Computed properties of Ba2WO4 (I4/mmm)

This crystal was modelled from Ba2MoO4 (I4/mmm; itself a constructed crystal) by replacing Mo by W.

How was it computed?
Structure relaxed by PBEsol in our DFT code. Relaxed separately: the hybrid HSE06 (our DFT code), the machine-learned potential SevenNet-l3i5 and r2SCAN (our DFT code).

Computing times, on virtual CPUs of a shared Intel Xeon server
Method | k-points | One run
PBEsol (our DFT code) | 9×9×9 | 54 s on 1 CPU
MN15-L (VASP) | 9×9×9 | not given
r2SCAN (our DFT code) | 9×9×9 | 49 s on 1 CPU
sX-LDA (VASP) | 5×5×5 | not given
HSE06 (our DFT code) | 7×7×7 | 57 s on 4 CPUs
HSE06 (VASP) | 8×8×8 | not given
SevenNet-l3i5 | n/a | under 1 s on 1 CPU
One run is the wall time to compute the 7-atom cell from scratch, at fixed geometry with those k-points, plus any analysis of its bands, orbitals and charges, which differs between methods. HSE06 (VASP) takes its exact exchange from every second k-point along each axis.

HSE06 tends to make a metal's bands too wide and its moments too large, so a GGA is often nearer to measurement. The density of states is a broadened average over interpolated bands, and can be 20% or more from the value at the Fermi level itself.

What does the calculation predict?
Property | PBEsol | HSE06 | SevenNet-l3i5 | r2SCAN
Formation energy (eV/atom) | −2.536 | −2.396 | n/a | −2.645
Volume per atom (Å³) | 15.15 | 15.36 | 17.28 | 15.51
Bulk modulus (GPa) | 140 | 139 | 84 | 136
Density of states at E_F (states/eV per atom) | 0.36 | 0.23 | n/a | 0.35
Shear modulus (GPa) | 62 | 66 | 35 | 61
Debye temperature from elasticity (K) | 371 | 382 | 287 | 370
Highest phonon at Γ (cm⁻¹) | 618 | 630 | 638 | 599

It has no band gap in PBEsol, and the states at the Fermi level are mainly W d. It has none in HSE06 either.

What is known of its stability?
At 0 K, PBEsol finds no imaginary vibration at the zone centre, though SevenNet-l3i5 finds a vibration that is very soft or unstable.

Where are the atoms?
The crystal is tetragonal (I4/mmm). Its primitive cell in POSCAR format:
Ba2WO4
1.0
0 -3.9684 0
-3.9684 0 0
1.9842 -1.9842 -6.7358
O W Ba
4 1 2
Direct
0.5 0 0
0 0.5 0
0.155 0.845 0.6899
0.845 0.155 0.3101
0 0 0
0.3512 0.6488 0.2976
0.6488 0.3512 0.7024